Relaxed crystal structures

InV3O9 (C2/c), relaxed in r2SCAN+U:
{"group": "C2/c", "cell": {"a": 14.444, "b": 7.195, "c": 10.34, "beta": 125.91}, "sites": [["In", "4c", 0.25, 0.25, 0], ["V", "4e", 0, 0.4654, 0.25], ["V", "8f", 0.116, 0.1016, 0.1774], ["O", "4a", 0, 0, 0], ["O", "8f", 0.0692, 0.3218, 0.1932], ["O", "8f", 0.0967, 0.4036, 0.9027], ["O", "8f", 0.1534, 0.0295, 0.8326], ["O", "8f", 0.2254, 0.1267, 0.1667]]}

HfV2O7 (Pa-3), relaxed in r2SCAN+U:
{"group": "Pa-3", "cell": {"a": 8.876}, "sites": [["Hf", "4a", 0, 0, 0], ["V", "8c", 0.3853, 0.3853, 0.3853], ["O", "4b", 0.5, 0.5, 0.5], ["O", "24d", 0.0634, 0.7038, 0.4078]]}

Zn4V2O9 (P21), relaxed in r2SCAN+U:
{"group": "P2_1", "cell": {"a": 9.666, "b": 8.136, "c": 10.329, "beta": 117.24}, "sites": [["Zn", "2a", 0.0636, 0, 0.2364], ["Zn", "2a", 0.0664, 0.388, 0.2271], ["Zn", "2a", 0.1936, 0.7516, 0.0823], ["Zn", "2a", 0.2519, 0.0066, 0.7403], ["Zn", "2a", 0.2605, 0.3814, 0.7378], ["Zn", "2a", 0.285, 0.703, 0.3884], ["Zn", "2a", 0.3977, 0.4535, 0.207], ["Zn", "2a", 0.4406, 0.03, 0.2826], ["V", "2a", 0.0423, 0.7036, 0.5564], ["V", "2a", 0.1444, 0.1747, 0.0032], ["V", "2a", 0.3595, 0.1893, 0.5202], ["V", "2a", 0.468, 0.6775, 0.9695], ["O", "2a", 0.0117, 0.1823, 0.0792], ["O", "2a", 0.0581, 0.8779, 0.6616], ["O", "2a", 0.0795, 0.5306, 0.6683], ["O", "2a", 0.0716, 0.3145, 0.8706], ["O", "2a", 0.1315, 0.1962, 0.6013], ["O", "2a", 0.1377, 0.9765, 0.9454], ["O", "2a", 0.1845, 0.7179, 0.5093], ["O", "2a", 0.1861, 0.1891, 0.3656], ["O", "2a", 0.2214, 0.541, 0.2341], ["O", "2a", 0.2592, 0.891, 0.2555], ["O", "2a", 0.3208, 0.2276, 0.1487], ["O", "2a", 0.3452, 0.1947, 0.8854], ["O", "2a", 0.3464, 0.6295, 0.0457], ["O", "2a", 0.3824, 0.3713, 0.6076], ["O", "2a", 0.3972, 0.0251, 0.6405], ["O", "2a", 0.4156, 0.8555, 0.878], ["O", "2a", 0.4479, 0.5261, 0.8453], ["O", "2a", 0.4986, 0.1764, 0.4599]]}

MgVO3 (Cmcm), relaxed in r2SCAN+U:
{"group": "Cmcm", "cell": {"a": 5.258, "b": 10.106, "c": 5.228}, "sites": [["Mg", "4c", 0, 0.0744, 0.25], ["V", "4c", 0, 0.4294, 0.25], ["O", "4c", 0, 0.2662, 0.25], ["O", "8e", 0.2623, 0, 0]]}

Ba2PrV3O11 (P21/c), relaxed in r2SCAN+U:
{"group": "P2_1/c", "cell": {"a": 12.452, "b": 7.776, "c": 11.243, "beta": 103.06}, "sites": [["Ba", "4e", 0.0527, 0.2466, 0.3885], ["Ba", "4e", 0.2645, 0.7273, 0.9409], ["Pr", "4e", 0.4985, -0.0002, 0.2071], ["V", "4e", 0.1812, 0.02, 0.1712], ["V", "4e", 0.1839, 0.02, 0.6704], ["V", "4e", 0.4028, 0.2546, 0.9757], ["O", "4e", 0.1087, 0.5586, 0.7678], ["O", "4e", 0.1121, 0.5613, 0.0384], ["O", "4e", 0.1221, 0.5536, 0.5326], ["O", "4e", 0.1259, 0.5552, 0.2798], ["O", "4e", 0.1651, 0.2499, 0.6662], ["O", "4e", 0.2833, 0.1404, 0.4459], ["O", "4e", 0.312, 0.5567, 0.7128], ["O", "4e", 0.3152, 0.5542, 0.1943], ["O", "4e", 0.386, 0.0357, 0.9724], ["O", "4e", 0.4822, 0.2075, 0.3695], ["O", "4e", 0.4829, 0.2071, 0.6213]]}
